Relaxed structures from a DFT study of Cl on O's site in amorphous In-Ga oxide (In:Ga = 1:2)

They can include metastable forms and reference structures, such as a clean host or a free molecule. Learned potentials proposed many of the starting structures, and made any amorphous part.

A periodic cell (ClGa48In24O107, charge -1), relaxed in HSE06:
180
Lattice="13.0356 0 0 0 13.0356 0 0 0 13.0356" pbc="T T T"
Ga 10.949 0.36 0.123
O 3.865 2.741 0.145
O 1.196 6.407 0.143
O 6.489 4.561 0.265
O 6.307 8.581 0.315
O 4.439 10.784 0.374
O 11.547 2.064 0.516
Ga 0.102 3.071 0.576
O 3.941 5.61 0.705
O 8.922 8.247 0.67
Ga 10.03 9.778 0.827
In 2.842 1.029 0.96
Ga 4.815 4.035 1.01
O 3.392 8.437 0.95
In 2.481 10.382 1.236
Ga 8.008 4.058 1.296
In 5.718 12.155 1.281
O 7.387 2.29 1.42
O 0.59 9.401 1.442
In 10.412 6.823 1.496
O 10.973 12.556 1.75
O 1.547 12.487 1.784
O 1.004 3.932 1.899
Ga 0.983 5.807 1.853
In 7.423 9.199 1.95
O 9.141 5.262 2.071
O 11.043 8.742 2.094
In 4.16 7.032 2.228
O 9.05 10.56 2.177
O 4.384 0.304 2.285
O 12.292 6.117 2.338
O 7.668 12.945 2.503
Ga 9.393 12.27 2.716
O 4.822 3.674 2.796
O 6.149 10.725 2.763
In 12.815 12.81 2.849
O 2.293 1.779 2.969
O 5.909 6.126 3.016
O 2.337 6.263 3.016
Ga 12.576 9.222 2.952
Ga 7.747 1.773 3.197
O 12.507 1.793 3.158
O 3.032 10.663 3.239
O 7.583 3.755 3.418
Ga 0.946 2.982 3.514
O 4.888 8.366 3.65
In 2.822 12.675 3.598
O 9.563 1.56 3.668
O 12.578 10.92 3.727
O 7.806 8.296 3.78
Ga 4.653 10.113 3.76
Ga 8.857 5.139 3.97
O 10.067 6.682 4.048
Ga 5.974 4.574 4.081
In 3.898 2.461 4.204
Ga 11.131 2.547 4.219
In 12.114 6.14 4.397
Ga 6.29 7.366 4.407
O 13 8.094 4.35
In 6.918 11.999 4.381
O 12.605 3.91 4.509
O 9.335 12.148 4.566
O 6.877 1.013 4.708
Ga 2.669 5.577 4.707
O 2.236 3.75 4.79
Ga 9.358 8.249 4.775
O 1.009 12.83 4.819
O 10.01 3.983 4.904
O 7.336 5.781 5.129
O 5.151 11.064 5.239
O 3.529 0.683 5.252
O 4.297 6.049 5.285
O 5.361 3.365 5.39
O 10.486 9.57 5.423
Ga 0.378 11.174 5.363
Ga 9.347 0.746 5.56
O 1.169 6.119 5.639
O 11.122 1.346 5.721
O 7.612 10.479 5.657
O 1.61 9.902 5.77
Ga 1.062 8.038 5.911
Ga 9.335 10.906 6.123
O 5.975 8.127 6.185
Ga 1.955 0.771 6.324
In 0.422 4.241 6.434
O 11.717 5.709 6.397
O 8.508 2.177 6.488
O 8.96 7.515 6.457
In 6.418 2.049 6.56
Ga 6.059 9.992 6.594
O 0.654 2.043 6.662
Ga 9.659 3.555 6.705
O 2.876 8.044 6.678
Ga 4.48 7.119 6.867
O 12.34 11.241 6.851
Ga 7.463 6.335 7.012
O 9.22 12.545 7.027
Ga 10.237 6.366 7.076
Ga 2.757 9.844 7.248
Ga 12.036 1.553 7.301
O 12.802 8.313 7.291
Ga 11.489 9.63 7.27
O 2.074 12.164 7.3
O 8.932 5.083 7.447
O 6.144 0.203 7.501
O 3.26 1.524 7.594
O 5.725 5.811 7.559
O 4.465 10.517 7.658
O 11.157 3.162 7.75
O 9.741 9.948 7.845
In 4.154 12.674 7.774
O 7.038 10.297 8.281
O 0.59 4.407 8.42
O 6.237 3.096 8.468
O 3.327 4.385 8.641
O 7.563 7.389 8.626
In 0.471 11.62 8.649
In 7.858 12.539 8.568
O 4.621 7.983 8.735
O 12.161 0.475 8.785
Ga 5.16 4.571 8.799
Ga 8.395 9.039 8.753
O 1.924 9.711 8.921
Ga 2.958 2.578 8.985
Cl 10.759 7.304 9.051
O 8.667 1.414 9.279
O 12.131 10.085 9.298
O 2.034 7.086 9.389
In 0.3 8.231 9.389
In 11.806 4.267 9.55
Ga 1.757 5.268 9.617
Ga 6.05 7.332 9.713
Ga 7.521 2.741 9.776
In 5.489 10.539 9.757
O 4.224 12.319 9.829
Ga 3.228 8.405 9.923
In 10.451 0.72 10.085
O 1.534 2.577 10.163
O 9.41 11.939 10.188
O 1.41 12.464 10.25
O 5.562 5.619 10.333
O 4.11 2.355 10.433
O 8.013 4.358 10.413
O 0.01 5.8 10.387
O 6.788 12.151 10.36
O 9.034 8.98 10.487
O 11.469 2.476 10.75
In 10.589 10.299 10.672
O 6.33 8.844 10.768
In 0.361 1.07 10.923
In 9.676 5.719 10.934
O 3.809 9.983 10.918
In 5.185 0.66 11.16
Ga 2.785 11.636 11.222
O 6.749 2.091 11.329
O 2.547 4.815 11.3
O 3.825 7.575 11.529
O 0.012 8.247 11.483
Ga 2.799 2.998 11.648
Ga 6.851 5.17 11.597
O 7.93 6.675 11.628
O 11.806 12.926 11.615
Ga 8.084 12.028 11.726
Ga 7.815 8.584 12.042
Ga 12.685 6.365 12.085
O 3.477 0.036 12.254
Ga 10.8 3.321 12.331
O 9.228 0.495 12.401
Ga 2.904 6.274 12.396
O 1.577 10.693 12.375
O 10.91 6.637 12.513
Ga 4.607 9.029 12.65
O 11.342 10.231 12.615
O 8.45 10.468 12.566
O 1.317 2.007 12.707
O 12.278 4.391 12.684
Ga 0.104 9.621 12.693
Ga 7.801 1.663 12.791
O 9.048 3.373 12.82
O 6.692 13.016 12.759
